Relaxed structures from a DFT study of a vacancy of O next to a vacancy of Si in ZrSiO4 (I41/amd)

They can include metastable forms and reference structures, such as a clean host or a free molecule. Learned potentials proposed many of the starting structures, and made any amorphous part.

A periodic cell (O119Si29Zr30, charge -3, net moment 1 μB), relaxed in r2SCAN:
178
Lattice="-9.9343 3.3114 -8.9818 3.3114 9.9343 8.9818 9.9343 -3.3114 -8.9818" pbc="T T T"
O 0.018 1.215 -16.042
Si 0.011 -0.004 -14.974
O 1.216 3.323 -14.542
O 1.224 -0.016 -13.897
Zr 3.319 -0.01 -13.471
Si -0.008 3.308 -13.461
O 3.304 2.092 -13.048
O 0.033 2.074 -12.417
O 0.012 4.548 -12.423
Zr -0.004 0.02 -11.975
Si 3.293 3.311 -11.973
O 2.097 -0.012 -11.552
O 2.087 6.634 -11.557
O 4.535 0.003 -11.549
O 2.102 3.314 -10.89
O 4.537 3.312 -10.931
O -4.622 3.273 -10.83
O -2.002 3.276 -10.832
Si 3.312 -0.006 -10.479
Si 3.303 6.624 -10.482
Zr -6.491 3.309 -10.448
Zr -0.135 3.313 -10.45
O 6.623 -1.203 -10.066
O 0.019 1.194 -10.05
O 6.621 1.229 -10.061
O 0.01 5.434 -10.054
O -3.308 1.167 -9.393
O 3.312 1.213 -9.41
O -3.314 5.445 -9.397
O 3.306 5.409 -9.408
O 3.297 7.838 -9.406
Zr -3.313 3.304 -9.303
Si 6.622 0.012 -8.979
Zr -9.901 3.314 -8.994
Zr 3.278 3.309 -9.006
Si 0.001 6.638 -8.978
O 5.39 3.357 -8.604
O -7.862 3.3 -8.509
O -5.401 3.311 -8.485
O -1.222 3.318 -8.488
O 1.24 3.313 -8.511
O 1.226 -0.012 -7.905
O 5.387 -0.003 -7.936
O 7.857 0.006 -7.936
O -1.212 6.633 -7.9
O 1.22 6.626 -7.902
O 5.397 6.619 -7.911
Zr 3.327 -0.007 -7.477
Si -6.628 3.299 -7.461
Si 0.005 3.314 -7.466
Si 6.609 3.366 -7.534
Zr -3.316 6.581 -7.496
Zr 3.315 6.62 -7.484
O 3.321 2.088 -7.064
O 3.311 4.533 -7.061
O 3.303 8.708 -7.059
O -3.306 2.052 -7.026
O -3.312 4.574 -7.016
O 6.615 2.114 -6.535
O 6.628 -2.061 -6.357
O 0.016 2.09 -6.389
O -6.643 4.526 -6.387
O 0.015 4.534 -6.387
O 6.612 4.555 -6.448
O 0.008 8.729 -6.438
Zr 0.008 0 -5.981
Si -3.31 3.309 -6.023
Si 3.307 3.309 -5.994
Zr -6.635 6.615 -5.984
Zr -0.003 6.624 -5.986
Zr 6.629 6.592 -5.959
Zr 6.622 0.086 -5.913
O 4.513 -0.056 -5.572
O 2.091 0.005 -5.558
O 8.73 -0.047 -5.573
O -4.54 6.643 -5.556
O -2.088 6.643 -5.557
O 2.09 6.621 -5.559
O 4.523 6.629 -5.562
O -4.524 3.309 -4.919
O -2.095 3.307 -4.919
O 2.086 3.313 -4.923
O 4.517 3.31 -4.924
O 8.727 3.32 -4.929
O -2.104 9.927 -4.93
O 2.103 9.933 -4.926
Si 3.317 -0.009 -4.479
Zr 6.621 3.127 -4.512
Zr -0.003 3.301 -4.49
Si -3.314 6.632 -4.498
Si 3.31 6.621 -4.487
Zr 0 9.913 -4.538
O 6.623 1.216 -4.253
O -0.004 1.211 -4.057
O 0 5.385 -4.063
O 6.623 5.403 -4.074
O -6.638 7.84 -4.071
O 0.009 7.813 -4.063
O 6.633 7.844 -4.044
O -3.312 1.216 -3.421
O 3.297 1.229 -3.439
O -3.31 5.407 -3.433
O 3.308 5.401 -3.418
O 9.936 5.403 -3.409
O -3.307 7.846 -3.421
O 3.308 7.84 -3.416
Zr -3.31 3.313 -3.011
Zr 3.325 3.287 -3
Zr 9.915 3.297 -2.998
Si 0.004 6.601 -2.993
Si 6.628 6.601 -2.997
Zr -3.306 9.955 -2.99
O -1.22 3.309 -2.566
O 1.217 3.315 -2.572
O 5.393 3.305 -2.569
O 7.85 3.307 -2.57
O -5.413 9.922 -2.572
O -1.22 9.96 -2.594
O 1.224 9.959 -2.593
O 1.203 -0.005 -1.903
O -1.219 6.602 -1.933
O 1.223 6.603 -1.923
O 5.407 6.62 -1.92
O 7.845 6.621 -1.914
Si 0.003 3.314 -1.497
Si 6.621 3.314 -1.517
Zr -3.32 6.631 -1.515
Zr 3.317 6.618 -1.502
Zr 9.939 6.636 -1.489
Si 0.002 9.937 -1.528
O 3.295 2.112 -1.071
O 3.308 4.542 -1.064
O 9.934 4.558 -1.051
O -3.305 8.716 -1.079
O 3.309 8.7 -1.066
O -3.33 11.133 -1.07
O 0.006 8.693 -0.475
O 0.003 2.098 -0.425
O 0.005 4.537 -0.431
O 6.625 4.546 -0.449
O 6.618 8.708 -0.429
Si 3.302 3.318 0.002
Zr -0.004 6.633 -0.007
Zr 6.627 6.613 0
Si -3.314 9.929 0.005
Si 3.318 9.922 0.004
O 2.093 6.625 0.425
O 4.529 6.618 0.424
O -2.096 6.668 0.385
O 8.721 6.672 0.442
O 11.16 6.673 0.435
O 2.084 3.318 1.077
O 4.517 3.32 1.079
O -2.095 9.925 1.075
O 2.104 9.919 1.082
Zr -0.018 3.307 1.506
Si 3.311 6.621 1.496
Si 9.946 6.677 1.514
Zr 0 9.972 1.487
O -0.007 5.411 1.914
O 6.621 5.393 1.911
O 0.004 7.848 1.903
O 6.598 7.829 1.916
O 3.304 5.403 2.567
O 3.321 7.838 2.569
O -3.325 12.016 2.602
Si 0.002 6.635 2.983
Si 6.61 6.608 2.986
O -1.212 9.922 3.425
O 1.231 9.915 3.432
O 1.227 6.638 4.049
O 5.392 6.603 4.058
Zr 3.306 6.62 4.492
Si 0.006 9.925 4.493
O 3.317 8.711 4.918
O 6.587 8.692 5.546
Si 3.319 9.927 6.001
O 2.079 9.931 7.054
